Relaxed structures: R-3m CuInO2(01-12) on P63mc CdS(10-10)

4 cells of CuInO2(01-12) on 3 of CdS(10-10), with [2-1-10] along [0001]; the film is strained by +2.5% and +2.2% in the plane and −2.5% along its normal. The learned potential PET-MAD placed the film on the substrate, for up to three pairs of terminations. DFT then relaxed up to 6 Å on each side of the interface, with the rest of the substrate held and the rest of the film rigid, and the same atoms of each slab alone.

The interface (36 Cd, 36 Cu, 36 In, 72 O and 36 S atoms), relaxed in r2SCAN+rVV10:
216
Lattice="0 6.7608 0 -12.4477 0 0 0 0 57.6" pbc="T T F"
S -10.373 4.019 7.18
S -6.224 4.019 7.18
S -2.075 4.019 7.18
Cd -10.37 6.305 7.932
Cd -6.221 6.305 7.932
Cd -2.071 6.305 7.932
Cd -8.298 3.365 8.42
Cd -4.149 3.365 8.42
Cd 0 3.365 8.42
S -12.446 0.775 8.568
S -8.297 0.775 8.568
S -4.147 0.775 8.568
S -8.298 4.176 10.885
S -4.149 4.176 10.885
S 0 4.176 10.885
Cd -8.298 6.713 10.988
Cd -4.149 6.713 10.988
Cd 0 6.713 10.988
S -10.373 0.842 12.112
S -6.224 0.842 12.112
S -2.075 0.842 12.112
Cd -10.373 3.383 12.112
Cd -6.224 3.383 12.112
Cd -2.075 3.383 12.112
Cd -10.373 0.003 14.507
Cd -6.224 0.003 14.507
Cd -2.075 0.003 14.507
S -10.373 4.223 14.507
S -6.224 4.223 14.507
S -2.075 4.223 14.507
S -8.299 0.842 15.705
S -4.149 0.842 15.705
S 0 0.842 15.705
Cd -8.299 3.383 15.705
Cd -4.149 3.383 15.705
Cd 0 3.383 15.705
Cd -8.299 0.003 18.101
Cd -4.149 0.003 18.101
Cd 0 0.003 18.101
S -8.299 4.223 18.101
S -4.149 4.223 18.101
S 0 4.223 18.101
S -10.373 0.842 19.299
S -6.224 0.842 19.299
S -2.075 0.842 19.299
Cd -10.373 3.383 19.299
Cd -6.224 3.383 19.299
Cd -2.075 3.383 19.299
Cd -10.373 0.003 21.694
Cd -6.224 0.003 21.694
Cd -2.075 0.003 21.694
S -10.373 4.223 21.694
S -6.224 4.223 21.694
S -2.075 4.223 21.694
S -8.299 0.896 22.742
Cd -4.149 3.304 22.782
S 0 0.827 22.885
Cd -12.444 3.361 22.869
Cd -8.306 3.425 22.95
S -4.142 0.79 22.974
Cd -8.467 6.656 25.016
S -4.144 4.275 25.162
Cd -12.308 0.005 25.302
S -0.068 4.224 25.284
S -8.373 4.157 25.4
Cd -4.192 0.027 25.484
Cd -2.175 3.183 26.144
S -6.452 0.771 26.208
Cd -6.142 3.219 26.151
Cd -10.537 3.17 26.432
S -10.255 0.711 26.464
S -1.98 0.771 26.5
O -5.701 2.842 28.388
O -11.916 2.715 28.456
O -11.971 6.041 28.496
O -5.656 5.979 28.658
In -6.849 0.978 28.806
In -0.757 0.972 28.827
Cu -3.913 2.911 28.856
Cu -10.164 6.071 28.856
Cu -10.158 2.723 29.031
In -6.965 4.422 29.036
In -0.629 4.392 29.034
Cu -3.912 5.902 29.071
O -8.326 2.701 29.311
O -2.121 2.771 29.28
O -8.353 6.09 29.304
O -2.115 5.995 29.398
O -6.75 1.018 30.992
O -0.545 1.031 30.994
O -6.769 4.387 31.151
O -0.517 4.358 31.159
Cu -11.218 1.041 31.506
Cu -4.99 1.001 31.535
In -8.08 2.68 31.499
In -1.887 2.688 31.49
In -8.111 6.101 31.484
In -1.858 6.083 31.514
Cu -11.193 4.35 31.616
Cu -4.986 4.396 31.605
O -9.438 1.016 31.998
O -3.21 1.01 32.004
O -9.41 4.383 32.007
O -3.199 4.381 32.017
O -7.75 2.694 33.625
O -1.526 2.694 33.625
O -7.75 6.074 33.625
O -1.526 6.074 33.625
In -9.082 1.01 34.148
In -2.858 1.01 34.148
Cu -12.195 2.705 34.148
Cu -5.971 2.705 34.148
In -9.082 4.39 34.148
In -2.858 4.39 34.148
Cu -12.195 6.086 34.148
Cu -5.971 6.086 34.148
O -10.416 2.706 34.672
O -4.192 2.706 34.672
O -10.416 6.087 34.672
O -4.192 6.087 34.672
O -8.662 1.004 36.271
O -2.439 1.004 36.271
O -8.662 4.384 36.271
O -2.439 4.384 36.271
Cu -6.884 1.015 36.795
Cu -0.66 1.015 36.795
In -9.995 2.7 36.794
In -3.771 2.7 36.794
Cu -6.884 4.395 36.795
Cu -0.66 4.395 36.795
In -9.995 6.08 36.794
In -3.771 6.08 36.794
O -11.329 1.016 37.319
O -5.105 1.016 37.319
O -11.329 4.396 37.319
O -5.105 4.396 37.319
O -9.575 2.694 38.918
O -3.352 2.694 38.918
O -9.575 6.074 38.918
O -3.352 6.074 38.918
In -10.908 1.01 39.441
In -4.684 1.01 39.441
Cu -7.797 2.705 39.442
Cu -1.573 2.705 39.442
In -10.908 4.39 39.441
In -4.684 4.39 39.441
Cu -7.797 6.086 39.442
Cu -1.573 6.086 39.442
O -12.242 2.706 39.966
O -6.018 2.706 39.966
O -12.242 6.087 39.966
O -6.018 6.087 39.966
O -10.488 1.004 41.565
O -4.264 1.004 41.565
O -10.488 4.384 41.565
O -4.264 4.384 41.565
Cu -8.71 1.015 42.089
Cu -2.486 1.015 42.089
In -11.82 2.7 42.088
In -5.597 2.7 42.088
Cu -8.71 4.395 42.089
Cu -2.486 4.395 42.089
In -11.82 6.08 42.088
In -5.597 6.08 42.088
O -6.931 1.016 42.612
O -0.707 1.016 42.612
O -6.931 4.396 42.612
O -0.707 4.396 42.612
O -11.401 2.694 44.212
O -5.177 2.694 44.212
O -11.401 6.074 44.212
O -5.177 6.074 44.212
In -6.51 1.01 44.735
In -0.286 1.01 44.735
Cu -9.623 2.705 44.735
Cu -3.399 2.705 44.735
In -6.51 4.39 44.735
In -0.286 4.39 44.735
Cu -9.623 6.086 44.735
Cu -3.399 6.086 44.735
O -7.844 2.706 45.259
O -1.62 2.706 45.259
O -7.844 6.087 45.259
O -1.62 6.087 45.259
O -12.37 1.012 46.862
O -6.146 1.012 46.862
O -12.37 4.392 46.862
O -6.146 4.392 46.862
Cu -10.583 1.012 47.281
Cu -4.359 1.012 47.281
Cu -10.583 4.392 47.281
Cu -4.359 4.392 47.281
In -7.459 2.703 47.393
In -1.236 2.703 47.393
In -7.459 6.083 47.393
In -1.236 6.083 47.393
O -8.814 1.012 47.781
O -2.59 1.012 47.781
O -8.814 4.392 47.781
O -2.59 4.392 47.781
O -7.242 2.7 49.575
O -1.018 2.7 49.575
O -7.242 6.08 49.575
O -1.018 6.08 49.575
In -8.72 1.014 49.923
In -2.496 1.014 49.923
Cu -11.638 2.702 49.926
Cu -5.414 2.702 49.926
In -8.72 4.395 49.923
In -2.496 4.395 49.923
Cu -11.638 6.082 49.926
Cu -5.414 6.082 49.926
O -9.871 2.704 50.428
O -3.647 2.704 50.428
O -9.871 6.084 50.428
O -3.647 6.084 50.428

The strained slab of R-3m CuInO2(01-12) alone (36 Cu, 36 In and 72 O atoms), relaxed in r2SCAN+rVV10:
144
Lattice="0 6.7608 0 -12.4477 0 0 0 0 35.84" pbc="T T F"
O -11.902 2.697 6.939
O -5.678 2.697 6.938
O -11.902 6.077 6.939
O -5.678 6.077 6.939
In -6.826 1.007 7.45
In -0.602 1.007 7.45
Cu -10.129 2.697 7.421
Cu -3.906 2.697 7.421
In -6.826 4.387 7.45
In -0.602 4.387 7.45
Cu -10.129 6.078 7.421
Cu -3.905 6.078 7.421
O -8.306 2.697 7.776
O -2.083 2.697 7.776
O -8.306 6.077 7.776
O -2.083 6.078 7.776
O -6.758 1.007 9.583
O -0.534 1.007 9.583
O -6.758 4.387 9.583
O -0.534 4.387 9.583
In -8.109 2.697 9.969
In -1.885 2.697 9.969
In -8.109 6.077 9.969
In -1.885 6.077 9.969
Cu -11.213 1.007 10.085
Cu -4.989 1.006 10.085
Cu -11.213 4.387 10.085
Cu -4.989 4.387 10.085
O -9.423 1.007 10.488
O -3.199 1.007 10.488
O -9.423 4.387 10.488
O -3.2 4.388 10.488
O -7.729 2.694 12.101
O -1.505 2.694 12.101
O -7.729 6.074 12.101
O -1.505 6.074 12.101
In -9.061 1.01 12.624
In -2.837 1.01 12.624
Cu -12.174 2.705 12.625
Cu -5.95 2.705 12.625
In -9.061 4.39 12.624
In -2.837 4.39 12.624
Cu -12.174 6.086 12.625
Cu -5.95 6.086 12.625
O -10.395 2.706 13.149
O -4.171 2.706 13.149
O -10.395 6.087 13.149
O -4.171 6.087 13.149
O -8.642 1.004 14.748
O -2.418 1.004 14.748
O -8.642 4.384 14.748
O -2.418 4.384 14.748
Cu -6.863 1.015 15.272
Cu -0.639 1.015 15.272
In -9.974 2.7 15.271
In -3.75 2.7 15.271
Cu -6.863 4.395 15.272
Cu -0.639 4.395 15.272
In -9.974 6.08 15.271
In -3.75 6.08 15.271
O -11.308 1.016 15.795
O -5.084 1.016 15.795
O -11.308 4.396 15.795
O -5.084 4.396 15.795
O -9.554 2.694 17.395
O -3.33 2.694 17.395
O -9.554 6.074 17.395
O -3.33 6.074 17.395
In -10.886 1.01 17.918
In -4.663 1.01 17.918
Cu -7.776 2.705 17.918
Cu -1.552 2.705 17.918
In -10.886 4.39 17.918
In -4.663 4.39 17.918
Cu -7.776 6.086 17.918
Cu -1.552 6.086 17.918
O -12.221 2.706 18.442
O -5.997 2.706 18.442
O -12.221 6.087 18.442
O -5.997 6.087 18.442
O -10.467 1.004 20.041
O -4.243 1.004 20.041
O -10.467 4.384 20.041
O -4.243 4.384 20.041
Cu -8.689 1.015 20.565
Cu -2.465 1.015 20.565
In -11.799 2.7 20.564
In -5.576 2.7 20.564
Cu -8.689 4.395 20.565
Cu -2.465 4.395 20.565
In -11.799 6.08 20.564
In -5.576 6.08 20.564
O -6.91 1.016 21.089
O -0.686 1.016 21.089
O -6.91 4.396 21.089
O -0.686 4.396 21.089
O -11.38 2.694 22.688
O -5.156 2.694 22.688
O -11.38 6.074 22.688
O -5.156 6.074 22.688
In -6.489 1.01 23.211
In -0.265 1.01 23.211
Cu -9.602 2.705 23.212
Cu -3.378 2.705 23.212
In -6.489 4.39 23.211
In -0.265 4.39 23.211
Cu -9.602 6.086 23.212
Cu -3.378 6.086 23.212
O -7.823 2.706 23.736
O -1.599 2.706 23.736
O -7.823 6.087 23.736
O -1.599 6.087 23.736
O -12.348 1.012 25.339
O -6.125 1.012 25.339
O -12.348 4.392 25.339
O -6.125 4.392 25.339
Cu -10.562 1.012 25.757
Cu -4.338 1.012 25.757
Cu -10.562 4.392 25.757
Cu -4.338 4.392 25.757
In -7.438 2.703 25.87
In -1.214 2.703 25.87
In -7.438 6.083 25.87
In -1.214 6.083 25.87
O -8.793 1.012 26.258
O -2.569 1.012 26.258
O -8.793 4.392 26.258
O -2.569 4.392 26.258
O -7.221 2.7 28.051
O -0.997 2.7 28.051
O -7.221 6.08 28.051
O -0.997 6.08 28.051
In -8.699 1.014 28.4
In -2.475 1.014 28.4
Cu -11.617 2.702 28.403
Cu -5.393 2.702 28.403
In -8.699 4.395 28.4
In -2.475 4.395 28.4
Cu -11.617 6.082 28.403
Cu -5.393 6.082 28.403
O -9.85 2.704 28.904
O -3.626 2.704 28.904
O -9.85 6.084 28.904
O -3.626 6.084 28.904
